Relaxed surfaces of CuSc4Nb5O20 (P2/c)

Miller indices refer to the conventional cell with roughly a = 11.3 Å, b = 5.7 Å, c = 10.7 Å, beta = 91.9°. A slab's termination, or an adsorbate's site, needn't be the most stable one. Unless it was free, the lattice is the bulk crystal's, which may come from another functional.

A (010) slab with H added as an adsorbate (4 Cu, 1 H, 20 Nb, 80 O and 16 Sc atoms, net moment 0.8 μB), relaxed in r2SCAN with the first 40 atoms held:
121
Lattice="10.7689 0 0 -0.4501 11.2438 0 0 0 25.044" pbc="T T F"
O 8.752 1.429 6.226
O 5.065 3.007 6.21
O 2.107 3.685 6.228
O 2.827 7.555 6.23
O -0.131 8.233 6.209
O 6.949 9.812 6.226
O 9.311 5.267 6.254
O 6.394 5.975 6.253
O 0.991 0.759 6.367
O 3.94 10.483 6.367
Sc 6.92 2.256 6.772
Sc 8.783 8.984 6.771
Cu 2.241 11.242 6.833
Sc 0.338 4.495 6.917
Sc 4.6 6.743 6.916
Nb 10.195 1.071 7.338
Nb 3.584 3.308 7.272
Nb 7.853 5.621 7.337
Nb 1.349 7.933 7.272
Nb 5.506 10.169 7.338
O 6.166 0.809 7.828
O 3.869 5.188 7.848
O 1.064 6.053 7.847
O 9.534 10.431 7.828
O 3.342 1.413 7.891
O 10.369 2.959 7.897
O 7.547 3.733 7.882
O 8.155 7.509 7.883
O 5.33 8.282 7.897
O 1.589 9.829 7.89
O 4.927 2.976 9.022
O 2.165 3.749 8.988
O 9.26 5.194 9.025
O 6.438 6.049 9.023
O 2.763 7.492 8.99
O 0.005 8.265 9.022
O 0.733 0.77 9.088
O 8.766 1.396 9.057
O 6.932 9.845 9.057
O 4.197 10.472 9.089
Nb 4.811 1.095 9.527
Nb 9.005 3.29 9.528
Nb 2.466 5.619 9.501
Nb 6.694 7.952 9.533
Nb 0.114 10.144 9.519
Sc 1.511 2.248 10.248
Sc 5.72 4.515 10.174
Sc 9.979 6.727 10.174
Sc 3.407 8.993 10.229
Cu 8.072 0.003 10.361
O 6.356 0.968 10.599
O 7.511 3.508 10.632
O 0.99 5.747 10.646
O 8.19 7.736 10.633
O 9.339 10.288 10.582
O 3.303 1.23 10.683
O 10.462 3.207 10.713
O 3.942 5.491 10.659
O 5.233 8.041 10.706
O 1.61 10.013 10.686
O 5.106 3.19 11.848
O -0.171 8.041 11.828
O 8.726 1.218 11.888
O 2.134 3.525 11.879
O 9.342 5.498 11.916
O 6.374 5.774 11.895
O 2.823 7.728 11.863
O 6.977 10.028 11.863
O 3.974 10.317 11.908
O 0.936 0.955 11.975
Cu 2.219 11.241 12.135
Sc 6.935 2.243 12.274
Sc 8.784 9.039 12.261
Sc 0.329 4.456 12.397
Sc 4.597 6.764 12.389
Nb 3.629 3.297 12.984
Nb 7.85 5.669 13.042
Nb 1.305 7.901 12.953
Nb 5.471 10.195 13.029
Nb 10.181 1.009 13.099
O 3.306 1.393 13.423
O 1.57 9.821 13.427
O 6.195 0.804 13.528
O 7.528 3.772 13.514
O 1.05 6.028 13.494
O 8.168 7.559 13.515
O 9.588 10.419 13.51
O 4.043 5.16 13.571
O 5.278 8.325 13.624
O 10.502 2.923 13.697
O 2.185 3.802 14.589
O 2.82 7.444 14.561
O 0.103 8.227 14.638
O 4.081 10.499 14.611
O 8.734 1.444 14.674
O 4.843 2.909 14.683
O 9.228 5.206 14.678
O 6.536 6.129 14.687
O 6.941 9.898 14.713
O 0.726 0.701 14.808
Nb 2.487 5.631 15.2
Nb 0.489 10.077 15.226
Nb 4.366 1.112 15.27
Nb 8.843 3.336 15.257
Nb 6.875 8.041 15.254
Cu 7.308 0.509 15.398
Sc 5.616 4.57 15.465
Sc 1.17 2.441 15.589
Sc 10.062 6.72 15.611
Sc 3.728 8.856 15.586
O 7.318 3.656 16.228
O 1.985 9.75 16.216
O 2.916 1.542 16.286
O 3.94 5.337 16.297
O 1.035 5.936 16.299
O 8.388 7.698 16.296
O 5.793 0.761 16.401
O 10.254 3.14 16.431
O 5.442 8.188 16.399
O 9.912 9.937 16.539
H 9.179 9.307 16.656

A (010) slab with H added as an adsorbate (4 Cu, 1 H, 20 Nb, 80 O and 16 Sc atoms, net moment 0.8 μB), relaxed in r2SCAN with the first 40 atoms held:
121
Lattice="10.7689 0 0 -0.4501 11.2438 0 0 0 25.044" pbc="T T F"
O 8.752 1.429 6.226
O 5.065 3.007 6.21
O 2.107 3.685 6.228
O 2.827 7.555 6.23
O -0.131 8.233 6.209
O 6.949 9.812 6.226
O 9.311 5.267 6.254
O 6.394 5.975 6.253
O 0.991 0.759 6.367
O 3.94 10.483 6.367
Sc 6.92 2.256 6.772
Sc 8.783 8.984 6.771
Cu 2.241 11.242 6.833
Sc 0.338 4.495 6.917
Sc 4.6 6.743 6.916
Nb 10.195 1.071 7.338
Nb 3.584 3.308 7.272
Nb 7.853 5.621 7.337
Nb 1.349 7.933 7.272
Nb 5.506 10.169 7.338
O 6.166 0.809 7.828
O 3.869 5.188 7.848
O 1.064 6.053 7.847
O 9.534 10.431 7.828
O 3.342 1.413 7.891
O 10.369 2.959 7.897
O 7.547 3.733 7.882
O 8.155 7.509 7.883
O 5.33 8.282 7.897
O 1.589 9.829 7.89
O 4.927 2.976 9.022
O 2.165 3.749 8.988
O 9.26 5.194 9.025
O 6.438 6.049 9.023
O 2.763 7.492 8.99
O 0.005 8.265 9.022
O 0.733 0.77 9.088
O 8.766 1.396 9.057
O 6.932 9.845 9.057
O 4.197 10.472 9.089
Nb 4.82 1.096 9.53
Nb 9.014 3.29 9.536
Nb 2.466 5.618 9.487
Nb 6.698 7.951 9.529
Nb 0.115 10.146 9.526
Sc 1.535 2.241 10.24
Sc 5.745 4.495 10.173
Sc 9.979 6.736 10.174
Sc 3.392 9 10.229
Cu 8.074 0.005 10.354
O 6.359 0.973 10.596
O 3.956 5.483 10.617
O 8.196 7.741 10.63
O 9.342 10.282 10.589
O 3.326 1.224 10.704
O 10.485 3.208 10.685
O 7.529 3.5 10.668
O 0.998 5.755 10.659
O 5.217 8.037 10.68
O 1.606 10.016 10.699
O 5.101 3.19 11.848
O 6.987 10.013 11.838
O 8.708 1.227 11.862
O 2.125 3.506 11.893
O 9.334 5.48 11.898
O 6.374 5.732 11.904
O 2.791 7.716 11.888
O -0.157 8.045 11.85
O 3.967 10.257 11.946
O 0.966 0.966 11.957
Cu 2.238 11.235 12.172
Sc 6.922 2.255 12.325
Sc 4.581 6.719 12.309
Sc 8.789 9.014 12.286
Sc 0.355 4.527 12.372
Nb 10.197 1.109 13.031
Nb 3.618 3.238 12.991
Nb 7.861 5.628 13.048
Nb 1.312 7.983 13.006
Nb 5.504 10.134 13.009
O 6.128 0.745 13.446
O 3.363 1.366 13.467
O 10.354 3.004 13.513
O 3.872 5.191 13.466
O 8.122 7.494 13.477
O 5.386 8.208 13.521
O 1.569 9.846 13.474
O 9.589 10.477 13.468
O 7.431 3.769 13.65
O 0.918 6.091 13.648
O 4.961 2.914 14.617
O 2.823 7.487 14.644
O -0.025 8.314 14.63
O 6.953 9.775 14.646
O 0.782 0.808 14.743
O 8.789 1.447 14.681
O 2.237 3.722 14.656
O 9.239 5.157 14.673
O 6.527 6.07 14.737
O 4.153 10.401 14.701
Nb 4.815 1.043 15.212
Nb 2.684 5.578 15.203
Nb 6.651 7.963 15.183
Nb 0.098 10.183 15.226
Nb 9.051 3.261 15.294
Sc 10.344 6.564 15.423
Sc 5.94 4.362 15.519
Cu 8.067 0.001 15.754
Sc 1.592 2.25 15.775
Sc 3.359 8.992 15.766
O 6.353 0.773 16.173
O 4.136 5.207 16.239
O 8.403 7.649 16.229
O 9.313 10.383 16.216
O 3.373 1.39 16.335
O 1.228 5.898 16.332
O 5.251 8.24 16.322
O 1.557 9.8 16.322
O 10.545 3.034 16.352
O 7.592 3.628 16.379
H 8.702 8.516 16.572

A (010) slab with H added as an adsorbate (4 Cu, 1 H, 20 Nb, 80 O and 16 Sc atoms, net moment 0.5 μB), relaxed in r2SCAN with the first 40 atoms held:
121
Lattice="10.7689 0 0 -0.4501 11.2438 0 0 0 25.044" pbc="T T F"
O 8.752 1.429 6.226
O 5.065 3.007 6.21
O 2.107 3.685 6.228
O 2.827 7.555 6.23
O -0.131 8.233 6.209
O 6.949 9.812 6.226
O 9.311 5.267 6.254
O 6.394 5.975 6.253
O 0.991 0.759 6.367
O 3.94 10.483 6.367
Sc 6.92 2.256 6.772
Sc 8.783 8.984 6.771
Cu 2.241 11.242 6.833
Sc 0.338 4.495 6.917
Sc 4.6 6.743 6.916
Nb 10.195 1.071 7.338
Nb 3.584 3.308 7.272
Nb 7.853 5.621 7.337
Nb 1.349 7.933 7.272
Nb 5.506 10.169 7.338
O 6.166 0.809 7.828
O 3.869 5.188 7.848
O 1.064 6.053 7.847
O 9.534 10.431 7.828
O 3.342 1.413 7.891
O 10.369 2.959 7.897
O 7.547 3.733 7.882
O 8.155 7.509 7.883
O 5.33 8.282 7.897
O 1.589 9.829 7.89
O 4.927 2.976 9.022
O 2.165 3.749 8.988
O 9.26 5.194 9.025
O 6.438 6.049 9.023
O 2.763 7.492 8.99
O 0.005 8.265 9.022
O 0.733 0.77 9.088
O 8.766 1.396 9.057
O 6.932 9.845 9.057
O 4.197 10.472 9.089
Nb 4.808 1.096 9.518
Nb 9.014 3.293 9.534
Nb 2.468 5.62 9.484
Nb 6.693 7.95 9.525
Nb 0.132 10.145 9.509
Sc 1.537 2.244 10.233
Sc 5.738 4.493 10.165
Sc 9.988 6.733 10.173
Sc 3.402 8.997 10.244
Cu 8.071 0.003 10.337
O 6.352 0.966 10.589
O 3.951 5.487 10.629
O 8.2 7.742 10.62
O 9.347 10.279 10.571
O 3.325 1.226 10.703
O 10.484 3.206 10.683
O 7.522 3.501 10.66
O 1.003 5.755 10.658
O 5.228 8.037 10.707
O 1.617 10.012 10.694
O 8.699 1.213 11.829
O 0.962 0.961 11.933
O 5.102 3.187 11.855
O 2.123 3.507 11.902
O 9.336 5.488 11.875
O 6.372 5.749 11.885
O 2.794 7.721 11.929
O -0.147 8.037 11.89
O 6.973 9.999 11.853
O 3.974 10.256 11.963
Sc 8.801 9.027 12.227
Cu 2.239 11.23 12.168
Sc 6.918 2.222 12.293
Sc 4.578 6.708 12.326
Sc 0.355 4.549 12.372
Nb 10.2 1.146 12.995
Nb 3.619 3.238 12.994
Nb 7.853 5.594 13.023
Nb 5.514 10.145 13.035
Nb 1.323 8.009 13.053
O 6.101 0.744 13.463
O 3.373 1.358 13.462
O 10.336 3.005 13.486
O 3.889 5.176 13.495
O 8.192 7.512 13.472
O 1.536 9.871 13.458
O 9.567 10.478 13.451
O 7.438 3.758 13.579
O 0.915 6.076 13.665
O 5.188 8.242 13.663
O 8.703 1.467 14.615
O 9.244 5.132 14.629
O 0.712 0.852 14.683
O 4.919 2.924 14.665
O 2.206 3.692 14.654
O 6.602 6.07 14.678
O 2.728 7.446 14.707
O 6.961 9.747 14.662
O 0.058 8.337 14.754
O 4.131 10.414 14.756
Nb 4.745 1.046 15.228
Nb 2.588 5.547 15.22
Nb -0.063 10.218 15.184
Nb 8.961 3.272 15.262
Nb 7.155 7.883 15.286
Sc 4.138 8.588 15.408
Sc 5.846 4.457 15.514
Sc 10.318 6.543 15.471
Cu 7.969 0.037 15.719
Sc 1.475 2.264 15.773
O 6.28 0.793 16.188
O 4.089 5.291 16.244
O 9.196 10.49 16.153
O 3.251 1.332 16.339
O 10.439 3.013 16.342
O 7.499 3.659 16.328
O 8.624 7.467 16.265
O 1.165 5.771 16.378
O 5.702 8.006 16.443
O 1.372 10.266 16.462
H 2.008 11 16.579

A (010) slab with H added as an adsorbate (4 Cu, 1 H, 20 Nb, 80 O and 16 Sc atoms, net moment 3 μB), relaxed in r2SCAN with the first 40 atoms held:
121
Lattice="10.7689 0 0 -0.4501 11.2438 0 0 0 25.044" pbc="T T F"
O 8.752 1.429 6.226
O 5.065 3.007 6.21
O 2.107 3.685 6.228
O 2.827 7.555 6.23
O -0.131 8.233 6.209
O 6.949 9.812 6.226
O 9.311 5.267 6.254
O 6.394 5.975 6.253
O 0.991 0.759 6.367
O 3.94 10.483 6.367
Sc 6.92 2.256 6.772
Sc 8.783 8.984 6.771
Cu 2.241 11.242 6.833
Sc 0.338 4.495 6.917
Sc 4.6 6.743 6.916
Nb 10.195 1.071 7.338
Nb 3.584 3.308 7.272
Nb 7.853 5.621 7.337
Nb 1.349 7.933 7.272
Nb 5.506 10.169 7.338
O 6.166 0.809 7.828
O 3.869 5.188 7.848
O 1.064 6.053 7.847
O 9.534 10.431 7.828
O 3.342 1.413 7.891
O 10.369 2.959 7.897
O 7.547 3.733 7.882
O 8.155 7.509 7.883
O 5.33 8.282 7.897
O 1.589 9.829 7.89
O 4.927 2.976 9.022
O 2.165 3.749 8.988
O 9.26 5.194 9.025
O 6.438 6.049 9.023
O 2.763 7.492 8.99
O 0.005 8.265 9.022
O 0.733 0.77 9.088
O 8.766 1.396 9.057
O 6.932 9.845 9.057
O 4.197 10.472 9.089
Nb 4.818 1.095 9.527
Nb 9.007 3.291 9.534
Nb 2.463 5.621 9.488
Nb 6.696 7.953 9.53
Nb 0.106 10.146 9.526
Sc 1.542 2.238 10.235
Sc 5.732 4.507 10.167
Sc 9.966 6.74 10.176
Sc 3.396 9.001 10.241
Cu 8.078 0.002 10.356
O 6.359 0.963 10.591
O 7.51 3.495 10.639
O 3.942 5.483 10.636
O 0.981 5.75 10.631
O 9.338 10.272 10.589
O 3.328 1.214 10.701
O 10.483 3.201 10.685
O 8.181 7.743 10.651
O 5.217 8.04 10.681
O 1.606 10.022 10.702
O 8.713 1.229 11.848
O -0.169 8.044 11.848
O 0.971 0.973 11.949
O 5.092 3.204 11.864
O 2.137 3.51 11.888
O 9.324 5.503 11.903
O 6.364 5.746 11.89
O 2.793 7.734 11.888
O 6.992 10.013 11.86
O 3.961 10.26 11.984
Cu 2.232 11.223 12.166
Sc 6.92 2.222 12.3
Sc 0.338 4.513 12.344
Sc 4.589 6.748 12.336
Sc 8.789 8.997 12.316
Nb 10.205 1.128 13.024
Nb 3.626 3.362 12.998
Nb 7.839 5.626 13.046
Nb 1.305 7.961 13.002
Nb 5.523 10.13 13.036
O 6.091 0.76 13.456
O 3.375 1.394 13.484
O 10.359 3.014 13.541
O 7.56 3.741 13.518
O 3.87 5.21 13.52
O 1.048 6.048 13.504
O 5.323 8.238 13.527
O 1.56 9.851 13.478
O 9.566 10.496 13.453
O 8.148 7.493 13.571
O -0.071 8.292 14.619
O 0.774 0.822 14.715
O 8.752 1.477 14.653
O 4.945 2.981 14.652
O 2.136 3.755 14.651
O 9.185 5.201 14.714
O 6.418 6.042 14.677
O 2.713 7.517 14.668
O 6.881 9.777 14.695
O 4.145 10.454 14.804
Nb 4.578 1.095 15.094
Nb 2.373 5.641 15.212
Nb 0.112 10.174 15.204
Nb 8.907 3.31 15.254
Nb 6.663 7.939 15.283
Sc 5.627 4.549 15.629
Sc 9.885 6.794 15.608
Cu 7.658 11.236 15.672
Sc 1.393 2.33 15.757
Sc 3.356 8.959 15.804
O 6.353 0.931 16.172
O 9.341 10.452 16.166
O 3.245 1.469 16.288
O 7.354 3.571 16.285
O 3.842 5.291 16.297
O 0.921 5.992 16.285
O 8.144 7.551 16.333
O 1.551 9.801 16.329
H 6.681 1.818 16.431
O 10.368 3.057 16.369
O 5.18 8.186 16.363

A (010) slab (4 Cu, 20 Nb, 80 O and 16 Sc atoms), relaxed in r2SCAN with the first 40 atoms held:
120
Lattice="10.7689 0 0 -0.4501 11.2438 0 0 0 25.044" pbc="T T F"
O 8.752 1.429 6.226
O 5.065 3.007 6.21
O 2.107 3.685 6.228
O 2.827 7.555 6.23
O -0.131 8.233 6.209
O 6.949 9.812 6.226
O 9.311 5.267 6.254
O 6.394 5.975 6.253
O 0.991 0.759 6.367
O 3.94 10.483 6.367
Sc 6.92 2.256 6.772
Sc 8.783 8.984 6.771
Cu 2.241 11.242 6.833
Sc 0.338 4.495 6.917
Sc 4.6 6.743 6.916
Nb 10.195 1.071 7.338
Nb 3.584 3.308 7.272
Nb 7.853 5.621 7.337
Nb 1.349 7.933 7.272
Nb 5.506 10.169 7.338
O 6.166 0.809 7.828
O 3.869 5.188 7.848
O 1.064 6.053 7.847
O 9.534 10.431 7.828
O 3.342 1.413 7.891
O 10.369 2.959 7.897
O 7.547 3.733 7.882
O 8.155 7.509 7.883
O 5.33 8.282 7.897
O 1.589 9.829 7.89
O 4.927 2.976 9.022
O 2.165 3.749 8.988
O 9.26 5.194 9.025
O 6.438 6.049 9.023
O 2.763 7.492 8.99
O 0.005 8.265 9.022
O 0.733 0.77 9.088
O 8.766 1.396 9.057
O 6.932 9.845 9.057
O 4.197 10.472 9.089
Nb 4.821 1.094 9.535
Nb 9.009 3.289 9.534
Nb 2.465 5.621 9.495
Nb 6.691 7.951 9.534
Nb 0.11 10.147 9.535
Sc 1.541 2.244 10.238
Sc 5.729 4.506 10.179
Sc 9.971 6.736 10.179
Sc 3.39 8.997 10.24
Cu 7.624 11.242 10.355
O 6.36 0.966 10.595
O 7.515 3.502 10.646
O 3.945 5.494 10.64
O 0.986 5.747 10.64
O 8.184 7.739 10.645
O 9.34 10.275 10.594
O 3.327 1.222 10.702
O 10.484 3.203 10.684
O 5.216 8.038 10.685
O 1.603 10.019 10.702
O 8.713 1.222 11.841
O 6.988 10.019 11.839
O 0.975 0.966 11.947
O 5.1 3.203 11.858
O 2.131 3.503 11.896
O 9.33 5.494 11.903
O 6.371 5.747 11.902
O 2.8 7.738 11.896
O -0.168 8.038 11.858
O 3.955 10.275 11.947
Cu 2.24 11.243 12.187
Sc 6.925 2.244 12.303
Sc 8.774 8.997 12.303
Sc 0.345 4.506 12.363
Sc 4.586 6.735 12.363
Nb 10.205 1.094 13.008
Nb 3.624 3.288 13.008
Nb 7.85 5.621 13.048
Nb 1.307 7.951 13.008
Nb 5.494 10.147 13.007
O 6.118 0.77 13.454
O 3.382 1.395 13.485
O 10.313 2.977 13.521
O 3.877 5.193 13.518
O 1.056 6.047 13.518
O 5.389 8.265 13.52
O 1.55 9.843 13.486
O 9.583 10.471 13.453
O 7.55 3.749 13.554
O 8.147 7.493 13.551
O 4.984 2.958 14.646
O -0.056 8.28 14.645
O 6.973 9.829 14.649
O 0.781 0.809 14.716
O 8.727 1.413 14.654
O 2.163 3.732 14.66
O 9.253 5.189 14.695
O 6.448 6.054 14.694
O 2.771 7.507 14.66
O 4.15 10.432 14.713
Nb 4.81 1.071 15.205
Nb 2.467 5.62 15.205
Nb 0.119 10.169 15.204
Nb 8.969 3.309 15.27
Nb 6.733 7.933 15.269
Sc 5.72 4.497 15.624
Sc 9.983 6.743 15.63
Cu 7.625 11.242 15.709
Sc 1.534 2.257 15.771
Sc 3.397 8.985 15.769
O 6.376 0.757 16.175
O 9.324 10.48 16.174
O 3.367 1.428 16.316
O 10.449 3.009 16.334
O 7.49 3.686 16.313
O 3.926 5.266 16.288
O 1.01 5.973 16.29
O 8.21 7.556 16.313
O 5.252 8.235 16.332
O 1.563 9.811 16.316
